Relaxed structures: P42/mnm GeO2(110) on P42/nmc HfO2(100)

3 cells of GeO2(110) on 3 of HfO2(100), with [1-10] along [011]; the film is strained by +2.5% and +0.1% in the plane and −0.5% along its normal. The learned potential PET-MAD placed the film on the substrate, for up to three pairs of terminations. DFT then relaxed up to 6 Å on each side of the interface, with the rest of the substrate held and the rest of the film rigid, and the same atoms of each slab alone.

The interface (36 Ge, 33 Hf and 138 O atoms), relaxed in r2SCAN+rVV10:
207
Lattice="3.5642 5.1523 0 -7.1284 5.1523 0 0 0 51.2" pbc="T T F"
O -5.347 6.063 6.623
O -1.782 6.063 6.623
O 1.782 6.063 6.623
O -1.783 3.343 6.689
O 1.781 3.343 6.689
O -1.783 8.495 6.689
Hf -0.001 2.046 6.963
Hf -3.565 7.199 6.963
Hf -0.001 7.199 6.963
Hf -5.346 4.676 8.228
Hf -1.782 4.676 8.228
Hf 1.782 4.676 8.228
O 0.001 0.693 8.475
O -3.565 3.313 8.522
O -0.001 3.313 8.522
O -3.563 5.846 8.475
O 0.001 5.846 8.475
O -3.565 8.465 8.522
O -5.348 4.135 10.288
O -1.784 4.135 10.288
O 1.78 4.135 10.288
O -1.782 1.568 10.445
O -5.346 6.72 10.445
O -1.782 6.72 10.445
Hf 0.002 2.522 10.455
Hf -3.562 7.675 10.455
Hf 0.002 7.675 10.455
O 0 1.038 12.128
O -3.564 3.615 12.128
O 0 3.614 12.128
Hf -5.346 5.152 12.128
Hf -1.782 5.152 12.128
Hf 1.782 5.152 12.128
O -3.564 6.191 12.128
O 0 6.191 12.128
O -3.564 8.767 12.128
O -1.782 1.538 13.91
Hf -3.564 2.576 13.91
Hf 0 2.576 13.91
O -5.346 4.114 13.91
O -1.782 4.114 13.91
O 1.782 4.114 13.91
O -5.346 6.69 13.91
O -1.782 6.69 13.91
Hf -3.564 7.728 13.91
O 0 1.038 15.692
O -3.564 3.615 15.692
O 0 3.614 15.692
Hf -5.346 5.152 15.692
Hf -1.782 5.152 15.692
Hf 1.782 5.152 15.692
O -3.564 6.191 15.692
O 0 6.191 15.692
O -3.564 8.767 15.692
O -1.782 1.538 17.474
Hf -3.564 2.576 17.474
Hf 0 2.576 17.474
O -5.346 4.114 17.474
O -1.782 4.114 17.474
O 1.782 4.114 17.474
O -5.346 6.69 17.474
O -1.782 6.69 17.474
Hf -3.564 7.728 17.474
O 0 1.038 19.256
O -3.564 3.615 19.256
O 0 3.614 19.256
Hf -5.346 5.152 19.256
Hf -1.782 5.152 19.256
Hf 1.782 5.152 19.256
O -3.564 6.191 19.256
O 0 6.191 19.256
O -3.564 8.767 19.256
Hf 0.028 2.505 21.008
O -1.788 4.083 21.024
O 1.834 4.157 21.012
O -1.801 6.674 21.026
Hf -0.045 7.744 21.05
Hf -3.567 7.766 20.981
O -1.846 1.555 21.117
O -5.368 4.133 21.077
O -5.282 6.703 21.05
O -0.004 0.999 22.748
O 0.123 3.636 22.72
O -3.588 3.674 22.847
Hf -1.734 5.005 22.814
O -3.654 8.796 22.805
Hf 1.719 5.135 22.958
O -0.133 6.254 23.049
Hf -5.351 4.933 23.077
O -3.368 6.201 23.147
Hf 0.006 2.447 24.421
O -1.721 1.374 24.549
O -1.618 3.904 24.474
O -5.423 6.456 24.466
Hf -3.779 7.727 24.456
O -1.894 8.651 24.612
Hf -3.318 2.628 24.705
O 1.786 3.844 24.692
O -0.713 6.542 25.94
O -0.063 2.156 26.596
O -2.644 3.655 26.691
O -4.811 5.556 26.706
O -0.171 4.52 27.745
Ge -0.712 6.398 27.685
O -4.902 8.019 27.687
O -3.603 9.943 27.732
Ge -1.302 2.945 27.785
Ge -3.708 4.675 27.833
O -2.611 6.298 27.824
Ge -6.029 6.378 27.752
O 1.231 6.463 27.83
O -1.286 8.278 27.91
Ge 1.666 4.678 27.999
Ge -3.073 8.111 28.077
O -0.07 2.103 29.029
O -2.461 3.834 29.07
O -4.882 5.56 29.112
O -0.711 6.37 29.721
O 1.673 4.628 29.798
O -3.127 8.106 29.843
O -1.993 1.942 30.949
Ge -0.111 2.086 30.941
Ge -2.487 3.812 30.943
O -4.376 3.658 30.963
O -0.6 3.946 30.967
O -6.765 5.381 30.982
Ge -4.872 5.529 30.962
Ge 0.459 5.537 30.957
O -2.978 5.669 30.982
Ge -1.872 7.223 30.977
O -5.367 7.391 30.997
Ge -4.284 8.961 31.06
O 1.667 4.667 32.175
O -0.709 6.385 32.175
O -3.085 8.102 32.175
O -0.116 2.091 32.865
O -2.492 3.808 32.865
O -4.868 5.526 32.865
Ge -1.303 2.95 34.068
O -0.214 4.525 34.068
Ge -3.679 4.667 34.068
Ge 1.668 4.667 34.068
O -2.59 6.243 34.068
Ge -6.055 6.385 34.068
Ge -0.708 6.384 34.068
O 1.171 6.527 34.069
O -4.966 7.96 34.068
Ge -3.085 8.102 34.068
O -1.205 8.245 34.069
O -3.581 9.962 34.069
O -0.115 2.091 35.271
O -2.491 3.809 35.271
O -4.867 5.526 35.271
O 1.666 4.667 35.962
O -0.71 6.384 35.962
O -3.086 8.102 35.962
O -1.996 1.949 37.164
Ge -0.114 2.09 37.164
O -4.372 3.666 37.164
Ge -2.491 3.808 37.164
O -0.611 3.951 37.164
O -6.748 5.384 37.164
Ge -4.867 5.525 37.164
Ge 0.479 5.526 37.164
O -2.987 5.668 37.164
Ge -1.897 7.243 37.164
O -5.363 7.386 37.164
Ge -4.273 8.961 37.164
O 1.667 4.667 38.367
O -0.709 6.385 38.367
O -3.085 8.102 38.367
O -0.116 2.091 39.057
O -2.492 3.808 39.057
O -4.868 5.526 39.057
Ge -1.304 2.948 40.204
Ge -3.68 4.666 40.204
Ge -6.056 6.383 40.204
O -0.225 4.512 40.253
Ge 1.666 4.665 40.307
O -2.601 6.229 40.253
Ge -0.71 6.383 40.307
O 1.182 6.538 40.253
O -4.977 7.947 40.253
Ge -3.086 8.1 40.307
O -1.194 8.255 40.253
O -3.57 9.973 40.253
O -0.114 2.091 41.437
O -2.49 3.809 41.437
O -4.867 5.526 41.437
O 1.666 4.664 42.168
O -0.71 6.381 42.168
O -3.086 8.098 42.168
Ge -0.117 2.087 43.231
Ge -2.493 3.804 43.231
Ge -4.869 5.521 43.231
O -1.961 1.991 43.509
O -4.337 3.709 43.509
O -0.651 3.9 43.52
O -6.713 5.426 43.509
Ge 0.477 5.523 43.534
O -3.027 5.618 43.52
Ge -1.899 7.24 43.534
O -5.403 7.335 43.52
Ge -4.275 8.958 43.534
O 1.666 4.667 44.593
O -0.71 6.384 44.593
O -3.086 8.101 44.593

The strained slab of P42/mnm GeO2(110) alone (36 Ge and 72 O atoms), relaxed in r2SCAN+rVV10:
108
Lattice="3.5642 5.1523 0 -7.1284 5.1523 0 0 0 32" pbc="T T F"
O -0.112 2.09 7.024
O -2.488 3.808 7.024
O -4.864 5.524 7.024
Ge -1.3 2.95 8.075
O -0.174 4.57 8.12
Ge -3.676 4.667 8.076
O -2.55 6.286 8.119
Ge -6.052 6.382 8.075
O 1.139 6.481 8.118
O -4.928 8.003 8.12
O -1.238 8.2 8.116
O -3.614 9.916 8.117
Ge 1.671 4.666 8.389
Ge -0.706 6.385 8.389
Ge -3.083 8.101 8.388
O -0.111 2.091 9.447
O -2.486 3.809 9.448
O -4.865 5.526 9.449
O 1.671 4.666 10.181
O -0.705 6.384 10.181
O -3.082 8.1 10.181
Ge -0.112 2.089 11.304
Ge -2.487 3.808 11.305
Ge -4.864 5.524 11.305
O -2.003 1.937 11.362
O -4.378 3.653 11.364
O -0.596 3.961 11.365
O -6.756 5.37 11.363
Ge 0.483 5.525 11.409
O -2.973 5.679 11.366
Ge -1.894 7.242 11.409
O -5.349 7.395 11.364
Ge -4.27 8.959 11.409
O 1.671 4.666 12.559
O -0.705 6.383 12.559
O -3.082 8.101 12.559
O -0.112 2.089 13.249
O -2.489 3.806 13.249
O -4.865 5.524 13.249
Ge -1.3 2.948 14.452
O -0.21 4.524 14.452
Ge -3.676 4.665 14.452
Ge 1.671 4.665 14.452
O -2.586 6.241 14.452
Ge -6.052 6.383 14.452
Ge -0.705 6.382 14.452
O 1.175 6.526 14.452
O -4.962 7.958 14.452
Ge -3.081 8.1 14.452
O -1.201 8.243 14.452
O -3.577 9.96 14.452
O -0.111 2.09 15.655
O -2.487 3.807 15.655
O -4.864 5.524 15.655
O 1.67 4.665 16.345
O -0.706 6.383 16.345
O -3.083 8.1 16.345
O -1.992 1.948 17.548
Ge -0.111 2.089 17.548
O -4.368 3.665 17.548
Ge -2.487 3.806 17.548
O -0.607 3.949 17.548
O -6.745 5.382 17.548
Ge -4.863 5.524 17.548
Ge 0.482 5.524 17.548
O -2.983 5.667 17.548
Ge -1.894 7.242 17.548
O -5.36 7.384 17.548
Ge -4.27 8.959 17.548
O 1.671 4.666 18.751
O -0.705 6.383 18.751
O -3.082 8.101 18.751
O -0.112 2.089 19.441
O -2.489 3.806 19.441
O -4.865 5.524 19.441
Ge -1.3 2.947 20.588
O -0.222 4.51 20.637
Ge -3.676 4.664 20.588
O -2.598 6.228 20.637
Ge -6.053 6.382 20.588
O 1.185 6.536 20.637
O -4.974 7.945 20.637
O -1.191 8.254 20.637
O -3.567 9.971 20.637
Ge 1.67 4.664 20.69
Ge -0.706 6.381 20.69
Ge -3.082 8.099 20.69
O -0.111 2.09 21.82
O -2.487 3.807 21.82
O -4.863 5.524 21.82
O 1.669 4.662 22.552
O -0.707 6.379 22.552
O -3.083 8.097 22.552
Ge -0.113 2.085 23.615
Ge -2.49 3.802 23.615
Ge -4.866 5.52 23.615
O -1.957 1.989 23.892
O -4.333 3.707 23.892
O -0.647 3.899 23.904
O -6.71 5.424 23.892
Ge 0.48 5.521 23.918
O -3.023 5.616 23.904
Ge -1.896 7.239 23.918
O -5.4 7.334 23.904
Ge -4.272 8.956 23.918
O 1.67 4.665 24.976
O -0.707 6.382 24.976
O -3.083 8.1 24.976
